Relaxed structures: amorphous SiO2/HfO2 with an oxide layer of 75% Cs and 25% Sm

Each slab has the added oxide between SiO2 below and HfO2 above. Learned potentials melted, quenched and relaxed it. DFT then relaxed only its middle, for up to 12 steps.

A slab (Cs6Hf24O102Si24Sm2), relaxed in r2SCAN:
158
Lattice="10.5 0 0 0 10.5 0 0 0 30" pbc="T T F"
O 10.183 8.895 5.065
O 0.717 1.18 5.288
O 9.416 6.224 5.336
O 10.373 3.712 5.414
O 7.665 4.291 5.685
O 4.187 0.811 5.783
O 5.076 3.48 5.828
Si 9.2 7.764 5.831
Si 0.645 10.102 5.76
O 7.568 8.087 5.885
O 2.205 9.547 5.916
O 2.51 2.918 5.965
Si 9.216 4.729 5.99
Si 0.905 2.618 6.091
O 4.89 8.663 6.238
Si 3.995 2.358 6.357
Si 6.223 4.49 6.433
O 5.842 6.102 6.395
Si 3.746 9.859 6.456
Si 6.169 7.696 6.693
O 10.27 10.38 7.093
O 9.73 7.758 7.366
O 9.373 4.705 7.62
O 0.59 2.769 7.711
O 4.166 2.169 7.977
O 6.368 3.982 7.961
Si 9.988 9.17 8.107
O 3.679 10.112 8.076
O 6.127 0.39 8.258
O 6.428 7.874 8.317
Si 10.389 3.931 8.632
Si 4.596 0.791 8.739
O 0.977 9.071 8.727
O 8.571 9.499 8.784
O 8.288 1.57 9.061
Si 7.49 0.161 9.167
O 1.149 4.856 9.171
Si 6.307 4.225 9.55
Si 6.318 7.365 9.829
O 6.245 5.772 9.856
O 10.241 7.111 9.905
O 9.984 3.226 10.021
O 4.177 1.101 10.273
O 5.078 3.551 10.333
Si 0.947 8.292 10.267
Si 8.609 2.481 10.352
O 7.548 3.68 10.425
O 2.588 8.614 10.359
Si 1.927 4.818 10.592
O 4.986 7.844 10.56
O 6.993 0.019 10.707
O 3.119 5.938 10.68
O 7.644 7.737 10.697
O 2.579 3.308 10.794
Si 4.011 2.568 10.969
Si 9.222 7.743 11.038
Si 3.473 7.501 11.14
O 10.138 9.141 11.081
O 8.753 1.614 11.705
Cs 1.225 0.8 11.793
O 0.92 4.94 11.877
O 1.313 7.475 11.874
Si 7.631 0.441 12.188
O 9.393 6.788 12.374
O 4.115 2.247 12.569
Si 0.486 6.334 12.681
O 3.765 7.645 12.732
O 6.551 1.423 12.977
O 8.166 9.77 13.052
O 4.649 10.144 13.055
Cs 6.526 6.123 13.153
Si 5.031 1.165 13.453
Si 4.104 8.799 13.858
O 0.734 6.168 14.226
Cs 1.93 3.616 14.44
O 2.736 9.37 14.564
Cs 10.243 9.081 14.666
O 5.085 8.098 14.885
O 4.744 1.508 15.014
O 0.764 1.322 15.941
Sm 2.813 0.284 16.207
Cs 2.737 6.783 16.263
O 8.341 0.812 16.622
Cs 7.185 8.366 16.644
Sm 6.305 1.702 16.858
Hf 9.907 1.824 17.226
O 4.825 10.267 17.238
O 8.313 3.366 17.439
O 1.626 9.261 17.424
O 0.729 3.51 17.69
O 5.075 3.556 17.677
O 10.409 0.697 18.933
O 6.278 0.896 19.049
Hf 8.235 4.5 19.005
O 6.594 5.831 18.999
O 2.956 0.661 19.086
O 9.908 5.787 19.061
O 2.908 5.388 19.232
Hf 1.463 9.702 19.249
Hf 4.801 9.955 19.156
Hf 0.967 4.399 19.338
Hf 4.965 4.49 19.306
O 5.919 8.419 19.509
O 3.269 8.614 19.8
O 9.586 3.346 19.985
O 6.791 3.537 20.04
O 0.928 8.039 20.255
O 1.44 2.884 20.576
O 4.446 2.999 20.588
O 8.359 8.166 20.621
Hf 10.091 1.604 20.73
Hf 2.828 6.866 20.679
Hf 6.673 7.064 20.673
Hf 2.987 1.688 20.805
Hf 6.404 1.769 20.771
Hf 9.84 6.944 20.776
O 4.728 6.045 21.113
O 1.253 0.371 21.242
O 4.747 0.437 21.205
O 8.235 0.904 21.202
O 8.22 5.638 21.222
O 1.178 5.693 21.243
O 2.973 1.677 22.877
O 6.473 1.674 22.878
O 9.979 1.679 22.879
O 2.972 6.926 22.876
O 6.476 6.923 22.874
O 9.984 6.928 22.877
O 2.97 4.399 23.074
O 6.472 4.396 23.071
O 9.973 4.399 23.071
O 2.974 9.649 23.077
O 6.473 9.646 23.071
O 9.975 9.649 23.076
Hf 1.224 0.264 23.364
Hf 4.723 0.263 23.362
Hf 8.223 0.261 23.363
Hf 1.222 5.516 23.36
Hf 4.721 5.511 23.356
Hf 8.222 5.511 23.358
Hf 2.969 2.926 24.463
Hf 6.47 2.925 24.462
Hf 9.973 2.928 24.463
Hf 2.974 8.175 24.463
Hf 6.473 8.173 24.46
Hf 9.976 8.177 24.465
O 1.223 1.634 24.836
O 4.721 1.629 24.836
O 8.219 1.63 24.834
O 1.223 6.882 24.836
O 4.724 6.878 24.829
O 8.224 6.88 24.829
O 1.219 4.076 24.889
O 4.721 4.071 24.884
O 8.221 4.072 24.885
O 1.225 9.325 24.893
O 4.725 9.319 24.888
O 8.222 9.321 24.888

A slab (Cs6Hf24O102Si24Sm2), relaxed in r2SCAN:
158
Lattice="10.5 0 0 0 10.5 0 0 0 30" pbc="T T F"
O 1.71 0.561 5.101
O 2.025 3.406 5.228
O 8.828 3.955 5.539
O 2.77 6.049 5.49
O 9.518 6.581 5.48
O 4.935 7.755 5.604
O 2.35 8.626 5.608
O 10.242 9.147 5.574
Si 1.447 2 5.821
O 10.325 1.927 5.944
Si 1.227 9.735 5.944
O 7.623 1.511 6.049
Si 3.375 7.465 6.059
Si 2.111 4.739 6.204
O 7.717 8.217 6.155
Si 8.882 2.516 6.316
Si 9.522 5.212 6.323
Si 9.323 7.994 6.263
Si 6.15 8.318 6.575
O 0.576 4.932 6.703
O 5.924 9.937 6.667
Si 6.875 0.625 7.215
O 2.175 1.933 7.279
O 3.033 4.495 7.5
O 1.116 10.161 7.533
O 8.635 5.38 7.691
O 3.365 7.484 7.684
O 9.944 7.774 7.769
O 8.842 2.826 7.914
O 5.944 7.46 7.955
O 8.086 10.448 8.06
O 5.98 1.523 8.207
Si 1.67 0.915 8.431
Si 8.258 4.146 8.666
Si 4.543 7.228 8.774
O 6.67 3.954 8.889
Si 3.383 4.421 9.066
Si 5.799 2.66 9.345
O 4.272 3.117 9.324
O 2.84 0.322 9.402
Si 9.845 8.004 9.378
O 0.772 1.828 9.453
O 4.228 5.781 9.458
O 4.431 8.487 9.726
O 9.775 9.595 9.746
Si 8.406 10.45 9.669
O 2.103 4.115 10.034
O 9.073 4.425 10.01
O 8.42 7.386 9.993
O 0.735 7.544 10.136
O 8.489 1.332 10.493
O 7.252 9.614 10.476
Si 1.386 2.775 10.648
O 6.121 2.24 10.868
Si 2.767 0.264 11.029
Si 7.488 8.162 11.146
Si 4.432 8.513 11.316
O 2.403 1.788 11.507
Si 1.481 8.114 11.5
O 1.565 9.748 11.472
Si 9.367 4.161 11.564
Si 7.48 1.838 11.739
O 0.251 3.297 11.669
O 5.909 7.835 11.678
O 4.126 10.087 11.676
O 3.071 7.663 11.755
O 8.144 3.31 12.188
O 9.512 5.547 12.348
O 8.408 7.984 12.454
O 0.56 7.644 12.728
O 7.246 0.988 13.016
Si 9.585 7 13.106
Cs 5.487 4.273 13.966
Cs 10.251 0.043 14.301
O 9.349 6.9 14.634
Cs 6.453 9.003 14.736
Cs 9.766 3.83 15.387
Cs 3.239 7.2 16.007
O 1.353 1.09 16.344
Cs 6.711 1.822 16.268
O 0.88 8.794 16.287
O 4.894 10.021 16.654
O 4.546 4.051 16.85
O 1.448 4.651 16.787
Sm 9.494 7.619 16.837
Sm 2.655 2.8 16.938
O 8.187 9.44 16.865
O 8.684 5.467 17.204
Hf 1.368 10.069 17.671
O 9.459 1.414 18.347
O 3.139 1.061 18.444
O 2.889 8.921 18.418
Hf 4.612 10.132 18.528
O 6.664 3.511 18.566
O 3.207 6.156 18.612
O 0.091 6.814 18.595
O 6.495 0.646 18.717
Hf 1.291 5.18 18.721
O 6.414 6.074 18.655
O 10.296 9.405 18.745
Hf 8.382 10.248 18.681
Hf 4.837 4.743 18.771
O 2.606 3.607 19.05
Hf 8.209 4.798 18.985
O 10.23 3.983 19.207
O 8.173 8.523 19.799
O 5.026 8.553 19.794
Hf 9.879 2.19 20.144
Hf 3.114 7.544 20.133
Hf 3.137 2.059 20.247
Hf 6.543 2.146 20.168
O 4.826 3.323 20.245
Hf 6.561 7.309 20.226
Hf 10.311 7.855 20.265
O 8.193 3.296 20.515
O 4.734 0.794 20.622
O 8.336 0.764 20.642
O 1.247 1.329 20.553
O 1.401 6.109 20.644
O 8.297 6.078 20.597
O 1.501 8.688 20.637
O 4.796 6.111 20.683
O 3.055 2.015 22.302
O 6.556 2.022 22.307
O 10.049 2.019 22.296
O 3.064 7.263 22.297
O 6.571 7.27 22.301
O 10.055 7.265 22.292
O 3.061 4.736 22.497
O 6.56 4.742 22.504
O 10.059 4.736 22.493
O 3.063 9.988 22.489
O 6.561 9.992 22.496
O 10.057 9.991 22.486
Hf 1.308 0.603 22.775
Hf 4.811 0.606 22.787
Hf 8.309 0.61 22.781
Hf 1.31 5.849 22.779
Hf 4.811 5.854 22.786
Hf 8.313 5.858 22.783
Hf 3.056 3.265 23.889
Hf 6.558 3.272 23.893
Hf 10.056 3.266 23.885
Hf 3.062 8.517 23.88
Hf 6.566 8.52 23.885
Hf 10.061 8.518 23.875
O 1.31 7.222 24.245
O 1.301 1.969 24.25
O 4.803 1.972 24.263
O 8.309 1.977 24.259
O 1.308 4.413 24.313
O 4.805 4.415 24.317
O 8.31 4.42 24.314
O 4.816 7.223 24.256
O 8.32 7.226 24.258
O 1.311 9.663 24.3
O 4.811 9.663 24.309
O 8.313 9.67 24.307

A slab (Cs6Hf24O102Si24Sm2), relaxed in r2SCAN:
158
Lattice="10.5 0 0 0 10.5 0 0 0 30" pbc="T T F"
O 8.546 9.016 5.052
O 9.991 1.163 5.249
O 8.214 6.169 5.282
O 1.482 3.083 5.677
O 9.409 3.753 5.695
Si 7.879 7.685 5.816
Si 9.007 10.452 5.804
O 6.736 4.058 5.878
O 7.59 0.715 6.02
Si 10.462 2.546 6.038
O 2.165 5.665 5.961
O 6.249 7.796 5.971
Si 8.198 4.75 6.125
O 4.088 3.887 6.298
O 3.49 7.952 6.264
Si 2.477 4.132 6.445
O 5.176 10.099 6.487
Si 4.969 8.501 6.709
Si 5.566 3.624 6.926
Si 2.273 7.023 6.859
O 0.841 7.789 6.908
Si 6.334 0.602 7.039
O 9.816 9.944 7.129
O 5.664 2.043 7.239
O 8.616 7.689 7.253
O 10.492 2.224 7.621
Si 10.016 8.405 7.63
O 8.33 4.993 7.742
O 2.137 4.033 8.03
O 5.89 4.426 8.325
O 4.992 8.235 8.298
O 6.987 0.029 8.404
O 2.608 6.528 8.384
Si 7.31 4.896 9.006
O 1.17 0.434 9.131
Si 10.426 1.472 9.052
Si 2.5 5.104 9.202
O 0.059 8.506 9.176
O 6.987 6.491 9.316
O 9.127 0.625 9.475
O 2.753 8.834 9.594
Si 4.367 8.9 9.654
Si 1.261 9.466 9.824
Si 7.731 10.461 9.83
O 4.684 10.479 9.947
O 10.372 2.699 10.121
O 3.839 4.819 10.052
O 1.311 4.862 10.316
O 7.701 8.902 10.295
O 7.727 4.311 10.444
Si 6.791 7.56 10.505
O 5.229 8.03 10.753
O 4.972 2.545 10.872
O 6.936 0.87 10.954
Si 1.048 3.368 10.989
Si 5.284 0.982 11.071
O 2.28 2.293 11.061
Si 4.362 3.991 11.37
O 1.067 9.497 11.396
O 7.366 6.726 11.792
Si 7.222 5.08 11.873
O 5.631 4.824 11.959
O 9.559 0.524 12.227
Cs 10.399 6.761 12.3
O 4.83 0.47 12.545
O 3.279 3.912 12.547
O 0.789 3.394 12.621
Si 0.41 10.316 12.708
Si 2.286 2.413 12.794
Sm 8.39 2.187 12.937
O 8.15 4.492 13.002
O 1.517 0.958 13.137
O 0.269 9.162 13.781
Si 4.829 1.306 13.97
O 3.413 2.078 14.042
O 6.183 2.23 13.989
Cs 2.807 8.481 14.54
O 8.665 1.691 15.027
O 5.126 0.408 15.288
Hf 6.972 1.537 15.93
Cs 4.933 5.113 16.045
Cs 9.139 5.394 16.048
Cs 10.118 9.789 16.421
O 1.424 6.403 16.757
Cs 2.026 2.973 17.022
O 2.593 9.958 17.032
O 7.02 0.009 17.192
O 6.884 3.017 17.151
O 6.705 6.882 17.276
Sm 4.752 9.661 17.329
Hf 1.969 6.779 18.511
O 4.007 0.882 18.649
O 0.967 1.198 18.749
O 3.268 5.185 18.659
O 3.561 8.203 18.731
O 8.801 1.474 18.844
O 0.933 8.572 18.831
O 8.712 8.46 18.866
O 8.27 4.946 18.963
Hf 2.153 10.194 19.028
Hf 7.311 6.899 19.06
Hf 7.392 3.018 19.172
Hf 7.649 10.252 19.164
O 6.109 8.913 19.383
O 5.543 3.502 19.733
O 0.477 6.363 19.883
O 6.478 1.195 19.966
O 0.437 3.36 20.238
O 5.677 6.43 20.178
Hf 10.243 1.477 20.349
Hf 4.206 4.909 20.342
Hf 4.577 1.593 20.397
Hf 10.099 8.417 20.401
Hf 9.742 4.893 20.481
Hf 4.55 8.185 20.474
O 0.734 10.16 20.738
O 3.584 10.133 20.822
O 3.333 3.124 20.93
O 8.456 3.167 20.927
O 3.216 6.695 20.942
O 8.629 6.764 20.93
O 8.694 10.114 20.888
O 4.539 1.408 22.554
O 9.791 1.41 22.563
O 4.538 4.912 22.556
O 9.788 4.913 22.563
O 4.54 8.411 22.555
O 9.79 8.409 22.562
O 2.011 1.415 22.754
O 7.263 1.417 22.754
O 2.01 4.915 22.751
O 7.262 4.917 22.754
O 2.012 8.414 22.753
O 7.264 8.416 22.756
Hf 3.125 3.166 23.039
Hf 8.377 3.166 23.046
Hf 3.126 6.665 23.039
Hf 8.378 6.666 23.048
Hf 3.127 10.165 23.04
Hf 8.379 10.166 23.047
Hf 0.543 1.414 24.146
Hf 5.79 1.414 24.14
Hf 0.543 4.914 24.145
Hf 5.79 4.915 24.14
Hf 0.543 8.414 24.145
Hf 5.79 8.415 24.141
O 4.496 3.163 24.51
O 9.747 3.166 24.519
O 4.497 6.666 24.511
O 9.748 6.666 24.521
O 4.497 10.163 24.512
O 9.749 10.162 24.52
O 1.689 3.166 24.567
O 6.937 3.165 24.567
O 1.69 6.664 24.566
O 6.937 6.665 24.568
O 1.689 10.166 24.566
O 6.937 10.167 24.567

A slab (Cs6Hf24O102Si24Sm2), relaxed in r2SCAN:
158
Lattice="10.5 0 0 0 10.5 0 0 0 30" pbc="T T F"
O 1.194 2.421 5.114
O 9.444 0.815 5.473
O 3.773 2.955 5.539
O 1.853 4.984 5.496
O 1.628 7.661 5.591
O 5.391 8.342 5.748
Si 2.246 3.444 5.832
O 3.962 6.274 5.818
O 7.312 9.922 5.772
O 5.031 0.62 5.888
Si 0.433 1.247 5.936
O 1.341 10.381 5.893
O 9.752 8.802 6.062
Si 2.404 6.354 6.186
O 6.418 5.698 6.319
Si 0.856 8.887 6.33
Si 8.786 10.09 6.325
Si 4.861 2.137 6.446
Si 5.823 9.786 6.361
O 6.269 3.005 6.458
Si 5.295 6.881 6.461
Si 6.443 4.4 7.311
O 0.125 1.775 7.439
O 2.088 3.343 7.43
O 2.34 6.485 7.816
O 1.108 8.76 7.927
O 8.699 10.322 7.941
O 4.353 1.982 7.997
O 5.719 9.681 7.99
O 5.27 7.155 8.063
O 5.158 4.375 8.306
O 7.704 4.504 8.342
Si 0.986 2.712 8.419
Si 1.553 7.498 8.829
Si 5.941 8.342 8.919
O 7.616 8.242 8.971
Si 4.844 2.994 9.144
O 0.121 3.906 9.066
Si 8.477 9.617 9.39
O 1.199 1.568 9.647
O 6.3 2.668 9.742
O 0.811 6.496 9.776
O 2.672 8.294 9.764
Si 7.448 3.846 9.888
O 9.966 9.84 9.976
Si 0.064 5.091 10.224
O 3.735 3.196 10.308
O 9.133 5.849 10.421
O 5.488 8.359 10.442
Cs 3.961 5.972 10.613
Si 0.424 0.504 10.673
O 8.625 3.213 10.721
O 7.541 9.972 10.738
O 6.779 5.081 10.82
O 3.92 10.448 11.021
Si 2.854 9.209 11.07
O 1.471 9.943 11.41
Si 6.693 8.797 11.492
O 0.715 4.556 11.58
Si 8.004 5.905 11.578
O 10.189 1.178 11.905
O 7.553 7.471 11.856
Si 3.685 3.098 11.967
O 4.967 2.03 12.318
Si 3.864 0.839 12.381
O 2.593 1.904 12.382
O 3.365 8.323 12.356
Sm 9.765 3.216 12.65
O 5.917 9.256 12.82
O 3.688 4.366 12.855
O 8.46 5.23 12.944
Si 4.445 8.892 13.529
O 3.836 10.442 13.726
Cs 6.32 3.808 14.193
Cs 1.982 6.187 14.285
Cs 0.513 10.306 14.336
O 4.559 7.976 14.756
O 9.688 2.425 14.86
Cs 7.348 7.226 15.254
Cs 3.219 2.771 15.764
O 4.573 5.429 16.062
O 8.081 4.513 16.384
Hf 9.5 3.236 16.619
O 0.701 4.271 16.748
O 2.684 7.464 17.028
Si 3.886 6.354 17.157
O 8.011 2.41 18.102
Sm 6.688 4.505 18.17
O 3.126 5.351 18.243
O 5.116 6.75 18.259
O 5.341 2.533 18.427
O 7.873 6.578 18.388
O 0.164 9.769 18.429
O 0.026 2.546 18.482
O 2.547 2.619 18.514
O 7.883 9.73 18.462
O 5.406 9.781 18.546
O 2.645 9.892 18.475
O 0.372 6.305 18.609
Hf 1.462 8.113 18.625
Hf 1.339 4.376 18.71
Hf 6.66 0.958 18.878
Hf 1.465 0.951 19.019
Hf 6.707 8.109 18.984
O 8.18 4.473 19.883
Hf 9.281 6.278 19.938
Hf 9.181 2.734 20.023
Hf 4.022 2.753 20.007
O 2.891 7.839 19.985
Hf 4.016 9.71 20.004
Hf 9.297 9.723 20.01
Hf 3.994 6.044 20.089
O 8.085 1.008 20.314
O 2.893 0.973 20.417
O 0.108 4.405 20.411
O 2.78 4.427 20.405
O 5.367 4.529 20.353
O 8.138 8.028 20.411
O 0.166 8.077 20.417
O 0.126 0.94 20.513
O 5.399 0.98 20.494
O 5.385 7.978 20.523
O 4.241 2.729 22.14
O 9.491 2.73 22.138
O 4.239 6.232 22.139
O 9.489 6.232 22.137
O 4.239 9.729 22.137
O 9.49 9.732 22.137
O 1.519 2.723 22.334
O 6.768 2.724 22.335
O 1.518 6.222 22.334
O 6.769 6.222 22.336
O 1.518 9.723 22.334
O 6.768 9.723 22.333
Hf 0.405 0.973 22.623
Hf 5.655 0.972 22.622
Hf 0.406 4.473 22.622
Hf 5.656 4.474 22.623
Hf 0.406 7.973 22.62
Hf 5.655 7.973 22.622
Hf 2.991 2.722 23.724
Hf 8.242 2.724 23.724
Hf 2.99 6.222 23.723
Hf 8.242 6.223 23.722
Hf 2.991 9.721 23.722
Hf 8.241 9.723 23.723
O 1.846 0.972 24.148
O 4.287 0.975 24.094
O 7.096 0.973 24.147
O 9.537 0.978 24.096
O 1.845 4.472 24.149
O 4.286 4.477 24.095
O 9.537 4.478 24.093
O 1.846 7.971 24.146
O 4.286 7.978 24.095
O 7.097 7.973 24.148
O 9.537 7.978 24.093
O 7.096 4.473 24.151

A slab (Cs6Hf24O102Si24Sm2), relaxed in r2SCAN:
158
Lattice="10.5 0 0 0 10.5 0 0 0 30" pbc="T T F"
O 4.05 3.231 5.225
O 6.595 4.036 5.298
O 1.349 4.02 5.478
O 7.47 6.649 5.488
O 6.12 1.372 5.635
O 5.039 7.69 5.643
O 3.249 5.728 5.708
Si 5.555 2.891 5.81
O 6.96 9.418 5.845
O 9.084 4.483 5.896
Si 2.902 4.169 5.958
Si 7.578 5.099 6.062
Si 6.583 7.89 6.125
O 8.576 0.774 6.316
Si 0.034 3.964 6.462
Si 3.808 7.034 6.472
Si 7.029 0.372 6.571
O 2.605 8.134 6.582
O 0.008 2.388 6.85
O 0.534 10.145 6.814
Si 9.966 0.881 7.127
O 5.448 2.96 7.416
O 2.979 3.756 7.549
Si 1.488 8.949 7.468
O 6.995 5.216 7.597
O 0.316 5.029 7.654
O 6.71 7.757 7.749
O 4.504 6.445 7.846
O 0.514 7.755 8.024
O 6.599 0.377 8.195
Si 6.077 6.374 8.316
Si 4.164 3.02 8.373
O 2.411 9.719 8.553
O 9.461 0.794 8.656
Si 0.559 6.25 8.665
O 3.743 1.508 8.782
O 1.274 1.655 9.294
Si 2.553 0.625 9.356
O 1.888 6.341 9.646
O 4.548 3.86 9.681
Si 6.762 0.024 9.8
O 9.836 6.004 9.752
Si 10.266 1.491 9.881
O 6.005 6.103 9.886
O 9.463 2.809 10.35
O 7.758 9.303 10.268
O 5.307 10.238 10.447
O 7.363 1.32 10.555
O 7.054 3.941 10.631
O 0.889 8.691 10.558
Si 5.591 4.697 10.667
O 2.843 0.321 10.907
Si 1.653 7.295 10.949
Si 7.959 2.708 11.057
O 0.023 0.642 11.236
Si 9.588 6.099 11.355
Si 4.344 0.34 11.631
O 8.36 7.09 11.649
Si 0.381 9.664 11.749
O 2.938 7.631 11.833
Si 8.025 8.71 11.788
Cs 2.438 3.558 11.883
O 0.568 6.574 11.938
O 4.914 4.897 12.054
O 4.691 1.711 12.288
O 9.408 4.804 12.305
O 9.503 9.186 12.404
O 8.145 2.654 12.69
O 4.13 9.716 12.835
O 6.999 9.081 12.896
O 1.46 9.563 12.971
Si 2.897 8.724 13.07
Si 8.821 3.899 13.542
Cs 5.774 6.77 13.8
Cs 6.287 0.824 14.403
O 7.824 4.756 14.501
O 2.948 7.987 14.467
O 9.882 3.317 14.619
Cs 10.132 7.173 14.748
Cs 10.248 0.523 15.006
Cs 3.822 3.817 15.767
Sm 8.465 3.908 16.485
O 4.916 6.266 16.732
Sm 2.958 7.709 16.65
O 1.42 6.099 16.814
O 1.216 9.319 16.814
O 6.797 2.617 16.866
O 7.571 4.932 18.33
O 10.124 4.103 18.353
Hf 5.822 6.119 18.408
O 4.502 8.248 18.423
O 4.855 0.72 18.513
O 10.142 0.975 18.469
O 2.162 0.974 18.625
O 5.028 4.16 18.578
O 7.149 7.85 18.622
O 7.367 0.6 18.668
Hf 6.073 2.371 18.712
O 2.233 4.107 18.662
Hf 1.047 5.793 18.699
Hf 0.97 9.784 18.659
O 1.843 7.767 18.824
Hf 0.838 2.548 19.107
Hf 5.978 9.566 19.082
O 9.822 6.275 19.714
O 9.762 9.333 19.75
Hf 8.777 0.766 20.033
Hf 8.659 4.424 20.004
Hf 3.642 4.271 20.141
O 4.591 6.165 20.057
Hf 8.499 7.749 20.147
Hf 3.516 0.829 20.165
Hf 3.378 7.856 20.156
O 7.399 2.693 20.28
O 4.66 2.487 20.386
O 9.873 2.591 20.449
O 2.1 9.646 20.536
O 2.136 5.95 20.566
O 7.374 9.544 20.647
O 4.656 9.578 20.57
O 2.137 2.538 20.67
O 7.422 6.012 20.659
O 8.531 7.808 22.246
O 3.286 0.812 22.257
O 8.535 0.813 22.25
O 3.284 4.309 22.258
O 8.533 4.31 22.252
O 3.281 7.807 22.251
O 6.003 0.808 22.448
O 0.75 7.81 22.441
O 6.001 7.809 22.44
O 0.756 0.812 22.451
O 0.753 4.31 22.452
O 6.003 4.307 22.45
Hf 1.87 2.562 22.742
Hf 7.119 2.559 22.735
Hf 1.867 6.061 22.735
Hf 7.117 6.059 22.729
Hf 1.867 9.559 22.733
Hf 7.117 9.558 22.727
Hf 4.532 0.806 23.842
Hf 9.781 0.808 23.838
Hf 4.531 4.308 23.843
Hf 9.778 4.309 23.84
Hf 4.53 7.807 23.835
Hf 9.778 7.809 23.832
O 3.233 2.562 24.221
O 8.482 2.561 24.212
O 3.232 6.062 24.213
O 8.48 6.064 24.208
O 3.233 9.557 24.207
O 8.482 9.56 24.203
O 0.424 2.56 24.265
O 5.676 2.556 24.261
O 0.423 6.062 24.259
O 5.675 6.06 24.257
O 0.425 9.556 24.257
O 5.677 9.555 24.257

A slab (Cs6Hf24O102Si24Sm2), relaxed in r2SCAN:
158
Lattice="10.5 0 0 0 10.5 0 0 0 30" pbc="T T F"
O 5.556 5.339 5.162
O 2.915 6.08 5.189
O 3.831 10.454 5.201
O 4.749 7.971 5.282
O 6.627 9.704 5.305
O 1.243 9.675 5.436
O 7.293 3.114 5.714
Si 4.431 6.442 5.667
O 9.223 9.119 5.704
Si 5.069 9.499 5.741
O 1.045 4.351 5.822
O 0.517 7.113 5.821
Si 2.395 0.167 5.999
O 1.891 1.73 6.054
O 9.864 2.401 6.125
Si 1.555 5.878 6.078
Si 6.113 4.17 6.16
Si 0.204 8.68 6.212
Si 7.862 9.688 6.382
Si 0.844 2.901 6.559
O 4.822 3.277 6.632
Si 8.362 2.306 6.691
O 8.015 0.734 6.87
O 4.457 6.346 7.281
O 5.171 9.845 7.34
O 6.718 4.893 7.499
O 2.683 10.059 7.486
O 7.599 8.615 7.597
O 1.917 5.953 7.659
O 0.293 8.938 7.819
Si 4.509 2.993 8.212
O 8.348 3.036 8.162
O 0.941 3.118 8.172
Si 3.371 5.82 8.344
Si 4.021 10.445 8.322
O 3.85 1.557 8.411
Si 7.117 3.914 8.742
O 3.652 4.265 8.761
O 5.891 2.905 9.046
Si 7.686 8.523 9.2
Si 0.275 8.661 9.396
O 3.572 6.815 9.573
O 9.216 8.388 9.709
Si 0.688 3.126 9.809
O 6.806 7.292 9.791
O 4.204 9.8 9.759
O 1.012 7.308 9.86
O 7.153 9.89 9.878
O 7.327 4.762 10.095
O 0.989 9.931 10.117
O 1.795 2.047 10.398
O 0.799 4.676 10.354
O 9.807 2.533 10.461
Si 6.725 6.069 10.862
Si 0.883 6.176 11.016
Si 1.513 0.603 11.129
Si 3.783 6.746 11.156
O 5.157 5.876 11.368
Si 4.238 9.76 11.372
Si 7.296 10.075 11.487
O 2.936 0.144 11.836
O 8.129 0.919 11.798
O 2.379 6.158 11.781
O 4.012 8.211 11.813
Si 9.501 1.862 11.959
O 10.166 6.695 11.951
O 5.697 10.231 11.953
O 8.108 8.828 12.145
O 0.31 0.825 12.195
O 7.613 6.305 12.171
Si 8.774 7.357 12.679
O 9.313 2.786 13.199
Cs 6.211 2.612 13.661
O 9.012 7.485 14.211
Cs 3.43 5.89 14.799
Cs 9.02 10.323 14.929
Cs 9.099 4.769 15.318
O 6.159 4.853 15.386
O 6.241 0.039 15.627
Cs 6.356 7.721 16.257
Cs 1.64 2.078 16.516
O 7.346 2.624 16.849
O 4.601 2.538 17.098
Hf 6.115 1.104 17.178
Hf 5.844 4.23 17.178
O 4.379 5.692 17.294
O 7.497 0.545 18.583
O 7.441 4.647 18.589
O 10.348 0.762 18.718
Sm 8.846 2.501 18.841
O 2.47 4.068 18.832
O 10.18 4.38 18.833
O 7.66 7.523 18.839
O 4.996 0.567 18.909
O 2.53 0.675 18.887
O 10.289 7.478 18.913
O 2.506 7.743 18.886
O 4.972 7.831 19.008
Sm 8.991 9.386 19.104
O 4.975 4.098 19.184
Hf 3.707 5.996 19.171
Hf 3.668 2.439 19.344
Hf 8.934 5.981 19.367
Hf 3.615 9.419 19.422
Hf 1.007 0.73 20.431
Hf 1.045 4.161 20.407
Hf 6.343 0.65 20.507
O 7.366 2.473 20.48
Hf 1.097 7.645 20.463
Hf 6.358 7.693 20.473
Hf 6.388 4.262 20.567
O 2.187 5.894 20.61
O 2.202 2.425 20.729
O 7.42 9.447 20.708
O 2.196 9.441 20.779
O 10.197 2.441 20.866
O 7.531 5.932 20.86
O 4.96 5.984 20.877
O 10.241 9.453 20.915
O 4.892 2.299 20.961
O 10.193 5.917 20.977
O 4.914 9.487 20.976
O 0.835 0.681 22.604
O 6.085 0.681 22.602
O 0.837 4.181 22.606
O 6.087 4.182 22.604
O 0.84 7.676 22.609
O 6.087 7.679 22.605
O 3.559 0.689 22.798
O 8.808 0.68 22.796
O 3.557 4.191 22.8
O 8.809 4.184 22.8
O 3.559 7.686 22.799
O 8.811 7.68 22.799
Hf 4.674 2.439 23.086
Hf 9.924 2.432 23.087
Hf 4.676 5.938 23.088
Hf 9.928 5.932 23.091
Hf 4.674 9.437 23.086
Hf 9.925 9.431 23.087
Hf 2.088 0.687 24.188
Hf 7.336 0.68 24.187
Hf 2.088 4.188 24.192
Hf 7.339 4.181 24.189
Hf 2.091 7.685 24.193
Hf 7.34 7.68 24.189
O 0.792 2.437 24.562
O 3.235 2.439 24.612
O 6.042 2.435 24.56
O 8.484 2.429 24.61
O 0.797 5.932 24.567
O 3.24 5.939 24.619
O 6.047 5.933 24.562
O 8.489 5.933 24.617
O 0.793 9.437 24.562
O 3.235 9.438 24.611
O 6.041 9.435 24.561
O 8.484 9.431 24.611
